Relaxed crystal structures

GeAs2S4 (R-3m), relaxed in HSE06+D3:
{"group": "R-3m", "cell": {"a": 3.609, "c": 35.622}, "sites": [["Ge", "3a", 0, 0, 0], ["As", "6c", 0, 0, 0.4246], ["S", "6c", 0, 0, 0.1278], ["S", "6c", 0, 0, 0.2889]]}
